Relaxed structures: I41/amd TiO2(112) on Fm-3m SrTe(100)

4 cells of TiO2(112) on 5 of SrTe(100), with [11-1] along [01-3]; the film is strained by −1.4% and −3.3% in the plane and +2.6% along its normal. The learned potential PET-MAD placed the film on the substrate, for up to three pairs of terminations. DFT then relaxed up to 6 Å on each side of the interface, with the rest of the substrate held and the rest of the film rigid, and the same atoms of each slab alone.

The strained slab of I41/amd TiO2(112) alone (128 O and 64 Ti atoms), relaxed in r2SCAN+rVV10:
192
Lattice="4.723 9.446 0 -9.446 4.723 0 0 0 32" pbc="T T F"
O -1.277 3.549 6.694
O -6 5.911 6.694
O -1.122 6.425 6.696
O 1.085 8.272 6.694
O -5.846 8.787 6.696
O -3.639 10.634 6.694
O 1.24 11.148 6.696
O -3.485 13.51 6.696
Ti -1.982 2.227 7.688
Ti -6.706 4.588 7.688
Ti -1.754 5.065 7.688
Ti 0.379 6.95 7.688
Ti -6.478 7.426 7.688
Ti -4.344 9.311 7.688
Ti 0.607 9.788 7.688
Ti -4.116 12.15 7.688
O -2.654 3.454 8.772
O -0.366 5.262 8.768
O -7.377 5.816 8.772
O -5.089 7.623 8.768
O -0.292 8.177 8.772
O 1.995 9.985 8.769
O -5.015 10.539 8.773
O -2.728 12.346 8.768
O -0.539 1.686 8.93
O 1.672 3.533 8.932
O -5.262 4.048 8.93
O -3.051 5.894 8.931
O 1.823 6.409 8.931
O 4.033 8.256 8.931
O -2.901 8.771 8.93
O -0.69 10.617 8.931
Ti -3.687 4.426 10.028
Ti 1.028 5.021 10.03
Ti -8.41 6.787 10.028
Ti -3.696 7.383 10.03
Ti -1.325 9.149 10.028
Ti 3.389 9.744 10.03
Ti -6.048 11.51 10.028
Ti -1.334 12.106 10.03
O 0.248 0.547 11.034
O -4.476 2.909 11.034
O 0.287 3.48 11.034
O 2.609 5.27 11.035
O -4.436 5.841 11.034
O -2.114 7.632 11.034
O 2.648 8.203 11.035
O -2.075 10.564 11.034
O -2.367 1.189 11.407
O -7.09 3.55 11.407
O -2.357 4.137 11.41
O -0.005 5.912 11.407
O -7.08 6.499 11.41
O -4.728 8.273 11.407
O 0.005 8.86 11.41
O -4.718 11.222 11.41
Ti -3.168 2.664 12.41
Ti -0.695 4.378 12.408
Ti -7.891 5.025 12.41
Ti -5.418 6.739 12.408
Ti -0.807 7.387 12.41
Ti 1.666 9.101 12.408
Ti -5.529 9.748 12.41
Ti -3.057 11.462 12.408
O -1.535 2.913 13.418
O -6.258 5.275 13.418
O -1.467 5.834 13.423
O 0.827 7.636 13.418
O -6.19 8.196 13.423
O -3.896 9.998 13.418
O 0.894 10.557 13.423
O -3.829 12.919 13.423
O 0.534 1.163 13.786
O -4.189 3.524 13.786
O 0.602 4.083 13.79
O 2.895 5.886 13.786
O -4.121 6.444 13.79
O -1.828 8.247 13.786
O 2.964 8.806 13.79
O -1.759 11.167 13.79
Ti -0.239 2.618 14.803
Ti -4.962 4.98 14.803
Ti -2.489 6.694 14.801
Ti 2.123 7.341 14.803
Ti -7.212 9.055 14.801
Ti -2.6 9.703 14.803
Ti -0.127 11.417 14.801
Ti -4.85 13.778 14.801
O -0.899 1.066 15.816
O 1.394 2.868 15.811
O -5.623 3.427 15.816
O -3.329 5.229 15.811
O 1.462 5.789 15.816
O 3.756 7.591 15.811
O -3.261 8.15 15.816
O -0.967 9.952 15.811
O -1.26 3.479 16.179
O -5.983 5.84 16.179
O -1.192 6.399 16.183
O 1.102 8.202 16.179
O -5.915 8.76 16.183
O -3.621 10.563 16.179
O 1.17 11.122 16.183
O -3.553 13.483 16.183
Ti -1.921 1.925 17.194
Ti -6.644 4.287 17.194
Ti -2.033 4.934 17.196
Ti 0.44 6.648 17.194
Ti -6.756 7.296 17.196
Ti -4.283 9.01 17.194
Ti 0.329 9.657 17.196
Ti -4.394 12.019 17.196
O -2.693 3.382 18.209
O -0.399 5.184 18.204
O -7.416 5.743 18.209
O -5.122 7.545 18.204
O -0.332 8.105 18.209
O 1.962 9.907 18.204
O -5.055 10.466 18.209
O -2.761 12.268 18.204
O -0.624 1.63 18.576
O 1.669 3.433 18.572
O -5.347 3.992 18.576
O -3.054 5.795 18.572
O 1.738 6.353 18.576
O 4.031 8.156 18.572
O -2.985 8.715 18.576
O -0.692 10.518 18.572
Ti -3.715 4.241 19.587
Ti 0.896 4.889 19.589
Ti -8.438 6.603 19.587
Ti -3.827 7.25 19.589
Ti -1.354 8.964 19.587
Ti 3.258 9.612 19.589
Ti -6.077 11.326 19.587
Ti -1.465 11.973 19.589
O 0.194 0.42 20.589
O -4.529 2.782 20.589
O 0.216 3.361 20.59
O 2.555 5.143 20.589
O -4.507 5.723 20.59
O -2.168 7.505 20.589
O 2.578 8.084 20.59
O -2.146 10.446 20.59
O -2.403 4.002 20.955
O -0.087 5.794 20.953
O -7.126 6.363 20.955
O -4.809 8.156 20.953
O -0.041 8.725 20.955
O 2.275 10.517 20.953
O -4.764 11.086 20.955
O -2.448 12.879 20.953
Ti -3.18 2.483 21.964
Ti -0.833 4.261 21.961
Ti -7.903 4.845 21.964
Ti -5.556 6.623 21.961
Ti -0.818 7.206 21.964
Ti 1.529 8.985 21.961
Ti -5.541 9.568 21.964
Ti -3.194 11.346 21.961
O -1.603 2.843 23.041
O -6.327 5.204 23.041
O -1.493 5.738 23.04
O 0.758 7.566 23.041
O -6.216 8.1 23.04
O -3.965 9.927 23.041
O 0.869 10.461 23.04
O -3.855 12.823 23.04
O 0.529 1.088 23.248
O -4.194 3.449 23.248
O 0.548 4.03 23.248
O 2.891 5.811 23.248
O -4.175 6.392 23.248
O -1.832 8.172 23.248
O 2.91 8.754 23.248
O -1.813 11.115 23.248
Ti -0.158 2.335 24.302
Ti 1.956 4.23 24.301
Ti -4.881 4.696 24.302
Ti -2.767 6.591 24.301
Ti 2.204 7.058 24.302
Ti 4.318 8.953 24.301
Ti -2.519 9.419 24.302
Ti -0.405 11.314 24.301
O -0.881 1.027 25.304
O 1.342 2.868 25.306
O -5.604 3.388 25.304
O -3.381 5.229 25.306
O 1.48 5.75 25.304
O 3.704 7.591 25.306
O -3.243 8.111 25.304
O -1.019 9.952 25.306
